Relaxed crystal structures

Ni3Co3S8 (R-3m), relaxed in r2SCAN:
{"group": "R-3m", "cell": {"a": 6.699, "c": 16.426}, "sites": [["Ni", "9d", 0.5, 0, 0.5], ["Co", "3a", 0, 0, 0], ["Co", "6c", 0, 0, 0.3732], ["S", "6c", 0, 0, 0.2418], ["S", "18h", 0.1536, 0.8464, 0.0847]]}

Co3NiSi2 (P21/m), relaxed in r2SCAN:
{"group": "P2_1/m", "cell": {"a": 4.842, "b": 3.708, "c": 6.997, "beta": 89.02}, "sites": [["Ni", "2e", 0.039, 0.25, 0.2161], ["Co", "2e", 0.5359, 0.25, 0.2802], ["Co", "2e", 0.1728, 0.25, 0.5656], ["Co", "2e", 0.6805, 0.25, 0.936], ["Si", "2e", 0.6989, 0.25, 0.6009], ["Si", "2e", 0.2132, 0.25, 0.8897]]}

Co7Ni3Ga4 (R3), relaxed in r2SCAN:
{"group": "R3", "cell": {"a": 10.588, "c": 4.9}, "sites": [["Ga", "3a", 0, 0, 0], ["Ga", "9b", 0.1451, 0.4293, 0.0177], ["Ni", "9b", 0.8548, 0.5706, 0.0145], ["Co", "3a", 0, 0, 0.5108], ["Co", "9b", 0.1446, 0.4275, 0.5147], ["Co", "9b", 0.863, 0.575, 0.5138]]}

CoNi2Cu (P4/mmm), relaxed in r2SCAN:
{"group": "P4/mmm", "cell": {"a": 2.483, "c": 6.981}, "sites": [["Co", "1a", 0, 0, 0], ["Ni", "2h", 0.5, 0.5, 0.2433], ["Cu", "1b", 0, 0, 0.5]]}

Co2NiZn (Pmma), relaxed in r2SCAN:
{"group": "Pmma", "cell": {"a": 3.583, "b": 3.478, "c": 7.245}, "sites": [["Ni", "2e", 0.25, 0, 0.1314], ["Zn", "2f", 0.25, 0.5, 0.8727], ["Co", "2e", 0.25, 0, 0.6196], ["Co", "2f", 0.25, 0.5, 0.386]]}

Co6NiRhH2 (Fm-3m), relaxed in r2SCAN:
{"group": "Fm-3m", "cell": {"a": 7.195}, "sites": [["Ni", "4a", 0, 0, 0], ["Rh", "4b", 0.5, 0.5, 0.5], ["Co", "24d", 0, 0.25, 0.25], ["H", "8c", 0.25, 0.25, 0.25]]}

Co7NiCu2 (R-3m), relaxed in r2SCAN:
{"group": "R-3m", "cell": {"a": 2.482, "c": 61.259}, "sites": [["Ni", "3a", 0, 0, 0], ["Cu", "6c", 0, 0, 0.3], ["Co", "6c", 0, 0, 0.4011], ["Co", "6c", 0, 0, 0.1003], ["Co", "6c", 0, 0, 0.1998], ["Co", "3b", 0, 0, 0.5]]}

Co8Ni3Cu3 (P4/mmm), relaxed in r2SCAN:
{"group": "P4/mmm", "cell": {"a": 2.48, "c": 24.827}, "sites": [["Ni", "1a", 0, 0, 0], ["Co", "2h", 0.5, 0.5, 0.0708], ["Co", "2g", 0, 0, 0.1403], ["Ni", "2h", 0.5, 0.5, 0.2113], ["Co", "2g", 0, 0, 0.282], ["Co", "2h", 0.5, 0.5, 0.3512], ["Cu", "2g", 0, 0, 0.426], ["Cu", "1d", 0.5, 0.5, 0.5]]}

Fe2Ni2SiP (P21/m), relaxed in r2SCAN:
{"group": "P2_1/m", "cell": {"a": 6.224, "b": 3.177, "c": 6.88, "beta": 91.15}, "sites": [["Ni", "2e", 0.0482, 0.25, 0.1578], ["Ni", "2e", 0.5393, 0.25, 0.3409], ["Fe", "2e", 0.1247, 0.25, 0.5747], ["Fe", "2e", 0.6254, 0.25, 0.9404], ["Si", "2e", 0.7424, 0.25, 0.6344], ["P", "2e", 0.2422, 0.25, 0.8688]]}

Fe2Ni2SiP (P21/m), no spin, relaxed in r2SCAN:
{"group": "P2_1/m", "cell": {"a": 5.114, "b": 3.653, "c": 6.806, "beta": 91.02}, "sites": [["Ni", "2e", 0.041, 0.25, 0.1985], ["Ni", "2e", 0.5233, 0.25, 0.2968], ["Fe", "2e", 0.1726, 0.25, 0.5774], ["Fe", "2e", 0.6637, 0.25, 0.9412], ["Si", "2e", 0.7318, 0.25, 0.6071], ["P", "2e", 0.2432, 0.25, 0.8921]]}

Co8Ni3Cu3 (R-3m), relaxed in r2SCAN:
{"group": "R-3m", "cell": {"a": 2.48, "c": 85.494}, "sites": [["Cu", "3a", 0, 0, 0], ["Cu", "6c", 0, 0, 0.3578], ["Ni", "6c", 0, 0, 0.7153], ["Co", "6c", 0, 0, 0.0721], ["Co", "6c", 0, 0, 0.429], ["Co", "6c", 0, 0, 0.7861], ["Co", "6c", 0, 0, 0.143], ["Ni", "3b", 0, 0, 0.5]]}

Co8Ni3Cu3 (P-6m2), relaxed in r2SCAN:
{"group": "P-6m2", "cell": {"a": 2.481, "c": 28.405}, "sites": [["Cu", "1a", 0, 0, 0], ["Cu", "2h", "1/3", "2/3", 0.074], ["Co", "2i", "2/3", "1/3", 0.1483], ["Co", "2h", "1/3", "2/3", 0.2167], ["Ni", "2i", "2/3", "1/3", 0.2883], ["Co", "2h", "1/3", "2/3", 0.3598], ["Co", "2i", "2/3", "1/3", 0.4285], ["Ni", "1d", "1/3", "2/3", 0.5]]}
